Relaxed surfaces of LaAu5Cd (I-4m2)

Miller indices refer to the conventional cell with roughly a = 7.2 Å, c = 5.5 Å. A slab's termination, or an adsorbate's site, needn't be the most stable one. Unless it was free, the lattice is the bulk crystal's, which may come from another functional.

A (110) slab (10 Au, 2 Cd and 2 La atoms), relaxed in RPBE with the first 7 atoms held:
14
Lattice="5.5912 0 0 2.7956 5.2079 0 0 0 24.0284" pbc="T T F"
Au 0 0 9.847
Au 1.398 2.604 10.424
Cd 4.193 2.604 10.424
Au 2.796 0 11.001
La 0 0 13.028
Au 2.796 2.027 13.028
Au 5.591 3.181 13.028
Au 5.578 2.035 7.686
Au 2.809 3.173 7.686
La 2.796 0 7.999
Au 2.796 0 15.179
Au 4.193 2.604 15.503
Cd 1.398 2.604 15.756
Au 0 0 16.053

A (110) slab (10 Au, 2 Cd and 2 La atoms), relaxed in RPBE with the first 7 atoms held:
14
Lattice="5.5912 0 0 2.7956 5.2079 0 0 0 24.0284" pbc="T T F"
Au 5.578 2.035 6.436
Au 2.809 3.173 6.436
La 2.796 0 6.749
Au 0 0 8.597
Au 1.398 2.604 9.174
Cd 4.193 2.604 9.174
Au 2.796 0 9.751
La 0 0 11.818
Au 2.755 1.948 11.803
Au 5.632 3.26 11.803
Au 2.796 0 14.018
Au 4.193 2.604 14.218
Cd 1.398 2.604 14.531
Au 0 0 14.834

A (110) slab with O added as an adsorbate (30 Au, 6 Cd, 6 La and 1 O atoms), relaxed in RPBE with the first 21 atoms held:
43
Lattice="8.3868 5.2079 0 -8.3868 5.2079 0 0 0 24.0284" pbc="T T F"
Au 0 0 6.726
Au -2.796 5.208 6.726
Au 2.796 5.208 6.726
Cd -4.193 2.604 7.022
Cd 1.398 2.604 7.022
Cd -1.398 7.812 7.022
Au -1.398 2.604 7.275
Au 4.193 2.604 7.275
Au 1.398 7.812 7.275
Au -5.591 5.208 7.6
Au 0 5.208 7.6
Au 5.591 5.208 7.6
La 0 0 9.751
Au -2.796 2.027 9.751
Au 2.796 2.027 9.751
Au 0 3.181 9.751
La -2.796 5.208 9.751
La 2.796 5.208 9.751
Au 0 7.235 9.751
Au -2.796 8.388 9.751
Au 2.796 8.388 9.751
Au 5.562 5.226 11.701
Au -5.592 5.216 11.901
Au 0.041 5.244 11.875
Au 1.414 2.632 12.237
Au -4.166 2.625 12.271
Au -1.358 7.903 12.259
Cd -1.376 2.598 12.419
Cd 4.217 2.621 12.422
Cd 1.44 7.825 12.529
Au -2.737 5.237 12.748
Au -8.316 5.242 13.072
Au 2.718 5.207 13.105
La 5.53 5.287 14.698
Au 2.711 2.857 14.994
Au -0.048 2.112 15.147
La -4.751 4.948 15.126
La -0.617 5.188 15.117
Au 0.011 8.275 15.121
Au -2.829 7.68 15.25
Au 2.728 7.179 15.324
O -2.687 5.181 15.833
Au -2.803 2.507 16.17

A (110) slab with O2H added as an adsorbate (30 Au, 6 Cd, 1 H, 6 La and 2 O atoms), relaxed in RPBE with the first 21 atoms held:
45
Lattice="8.3868 5.2079 0 -8.3868 5.2079 0 0 0 24.0284" pbc="T T F"
Au 0 0 6.726
Au -2.796 5.208 6.726
Au 2.796 5.208 6.726
Cd -4.193 2.604 7.022
Cd 1.398 2.604 7.022
Cd -1.398 7.812 7.022
Au -1.398 2.604 7.275
Au 4.193 2.604 7.275
Au 1.398 7.812 7.275
Au -5.591 5.208 7.6
Au 0 5.208 7.6
Au 5.591 5.208 7.6
La 0 0 9.751
Au -2.796 2.027 9.751
Au 2.796 2.027 9.751
Au 0 3.181 9.751
La -2.796 5.208 9.751
La 2.796 5.208 9.751
Au 0 7.235 9.751
Au -2.796 8.388 9.751
Au 2.796 8.388 9.751
Au 0.011 5.213 11.79
Au 5.591 5.205 11.796
Au -5.6 5.21 11.888
Au -4.194 2.627 12.241
Au 1.398 2.592 12.249
Au -1.399 7.807 12.233
Cd -1.4 2.608 12.379
Cd -4.198 7.78 12.414
Cd 1.402 7.842 12.423
Au 2.8 5.202 12.963
Au 0.001 0.017 13.074
Au -2.795 5.2 13.067
La 0.018 5.213 14.814
La 5.561 5.216 14.819
Au -0.009 2.136 15.075
Au -2.825 3.106 15.092
Au 2.783 3.235 15.099
Au 2.802 7.16 15.093
Au -2.801 7.32 15.084
Au -0.029 8.306 15.074
La -5.633 5.177 15.311
O -6.366 5.15 17.408
O -5.019 5.727 17.664
H -5.23 6.668 17.841

A (110) slab (30 Au, 6 Cd and 6 La atoms), relaxed in RPBE with the first 21 atoms held:
42
Lattice="8.3868 5.2079 0 -8.3868 5.2079 0 0 0 24.0284" pbc="T T F"
Au 0 0 6.726
Au -2.796 5.208 6.726
Au 2.796 5.208 6.726
Cd -4.193 2.604 7.022
Cd 1.398 2.604 7.022
Cd -1.398 7.812 7.022
Au -1.398 2.604 7.275
Au 4.193 2.604 7.275
Au 1.398 7.812 7.275
Au -5.591 5.208 7.6
Au 0 5.208 7.6
Au 5.591 5.208 7.6
La 0 0 9.751
Au -2.796 2.027 9.751
Au 2.796 2.027 9.751
Au 0 3.181 9.751
La -2.796 5.208 9.751
La 2.796 5.208 9.751
Au 0 7.235 9.751
Au -2.796 8.388 9.751
Au 2.796 8.388 9.751
Au -5.599 5.206 11.797
Au -0.011 5.206 11.795
Au 5.592 5.204 11.795
Au 1.391 2.594 12.263
Au -1.406 7.798 12.263
Au 4.185 7.804 12.262
Cd -1.406 2.604 12.411
Cd -4.201 7.804 12.411
Cd 1.388 7.82 12.412
Au -2.813 5.199 13.077
Au 2.783 5.206 13.056
Au 8.375 5.207 13.077
La -5.61 5.207 14.813
La -0.013 5.205 14.814
La 5.567 5.205 14.814
Au -0.018 2.082 15.124
Au -2.82 3.116 15.122
Au 2.767 3.128 15.105
Au -2.812 7.287 15.121
Au 2.781 7.285 15.111
Au -0.03 8.327 15.116
